Relaxed crystal structures

Ag2MnSnTe4 (I-42m), relaxed in r2SCAN+rVV10:
{"group": "I-42m", "cell": {"a": 6.328, "c": 12.926}, "sites": [["Ag", "4d", 0, 0.5, 0.25], ["Mn", "2a", 0, 0, 0], ["Sn", "2b", 0, 0, 0.5], ["Te", "8i", 0.2464, 0.2464, 0.1252]]}

LiMn2FeTe4 (I-42m), relaxed in r2SCAN+rVV10:
{"group": "I-42m", "cell": {"a": 6.279, "c": 12.028}, "sites": [["Mn", "4d", 0, 0.5, 0.25], ["Fe", "2a", 0, 0, 0], ["Li", "2b", 0, 0, 0.5], ["Te", "8i", 0.2388, 0.2388, 0.1226]]}

Cu2FeGaTe4 (I-42m), relaxed in r2SCAN+rVV10:
{"group": "I-42m", "cell": {"a": 5.966, "c": 11.908}, "sites": [["Cu", "4d", 0, 0.5, 0.25], ["Fe", "2a", 0, 0, 0], ["Ga", "2b", 0, 0, 0.5], ["Te", "8i", 0.2468, 0.2468, 0.13]]}

LiZn2FeTe4 (I-42m), relaxed in r2SCAN+rVV10:
{"group": "I-42m", "cell": {"a": 6.127, "c": 12.119}, "sites": [["Zn", "4d", 0, 0.5, 0.25], ["Fe", "2a", 0, 0, 0], ["Li", "2b", 0, 0, 0.5], ["Te", "8i", 0.2411, 0.2411, 0.1256]]}

CuZn2FeTe4 (I-42m), relaxed in r2SCAN+rVV10:
{"group": "I-42m", "cell": {"a": 6.005, "c": 12.054}, "sites": [["Zn", "4d", 0, 0.5, 0.25], ["Fe", "2a", 0, 0, 0], ["Cu", "2b", 0, 0, 0.5], ["Te", "8i", 0.2525, 0.2525, 0.1214]]}

AgZn2FeTe4 (I-42m), relaxed in r2SCAN+rVV10:
{"group": "I-42m", "cell": {"a": 6.127, "c": 12.252}, "sites": [["Zn", "4d", 0, 0.5, 0.25], ["Fe", "2a", 0, 0, 0], ["Ag", "2b", 0, 0, 0.5], ["Te", "8i", 0.2385, 0.2385, 0.1273]]}

AgCd2FeTe4 (I-42m), relaxed in r2SCAN+rVV10:
{"group": "I-42m", "cell": {"a": 6.377, "c": 12.539}, "sites": [["Cd", "4d", 0, 0.5, 0.25], ["Fe", "2a", 0, 0, 0], ["Ag", "2b", 0, 0, 0.5], ["Te", "8i", 0.2374, 0.2374, 0.1159]]}

LiMg2FeTe4 (I-42m), relaxed in r2SCAN:
{"group": "I-42m", "cell": {"a": 6.429, "c": 12.356}, "sites": [["Mg", "4d", 0, 0.5, 0.25], ["Fe", "2a", 0, 0, 0], ["Li", "2b", 0, 0, 0.5], ["Te", "8i", 0.2375, 0.2375, 0.1183]]}

MgZn2CoTe4 (I-42m), relaxed in r2SCAN:
{"group": "I-42m", "cell": {"a": 6.179, "c": 12.339}, "sites": [["Zn", "4d", 0, 0.5, 0.25], ["Co", "2a", 0, 0, 0], ["Mg", "2b", 0, 0, 0.5], ["Te", "8i", 0.2372, 0.2372, 0.1274]]}

MgHg2CoTe4 (I-42m), relaxed in r2SCAN:
{"group": "I-42m", "cell": {"a": 6.433, "c": 12.628}, "sites": [["Hg", "4d", 0, 0.5, 0.25], ["Co", "2a", 0, 0, 0], ["Mg", "2b", 0, 0, 0.5], ["Te", "8i", 0.2365, 0.2365, 0.1157]]}

MgHg2CoTe4 (I-42m), relaxed in r2SCAN+rVV10:
{"group": "I-42m", "cell": {"a": 6.402, "c": 12.521}, "sites": [["Hg", "4d", 0, 0.5, 0.25], ["Co", "2a", 0, 0, 0], ["Mg", "2b", 0, 0, 0.5], ["Te", "8i", 0.2364, 0.2364, 0.1157]]}

AgHg2FeTe4 (I-42m), relaxed in r2SCAN+rVV10:
{"group": "I-42m", "cell": {"a": 6.406, "c": 12.404}, "sites": [["Hg", "4d", 0, 0.5, 0.25], ["Fe", "2a", 0, 0, 0], ["Ag", "2b", 0, 0, 0.5], ["Te", "8i", 0.2373, 0.2373, 0.115]]}

LiHg2FeTe4 (I-42m), relaxed in r2SCAN+rVV10:
{"group": "I-42m", "cell": {"a": 6.425, "c": 12.252}, "sites": [["Hg", "4d", 0, 0.5, 0.25], ["Fe", "2a", 0, 0, 0], ["Li", "2b", 0, 0, 0.5], ["Te", "8i", 0.2389, 0.2389, 0.1134]]}
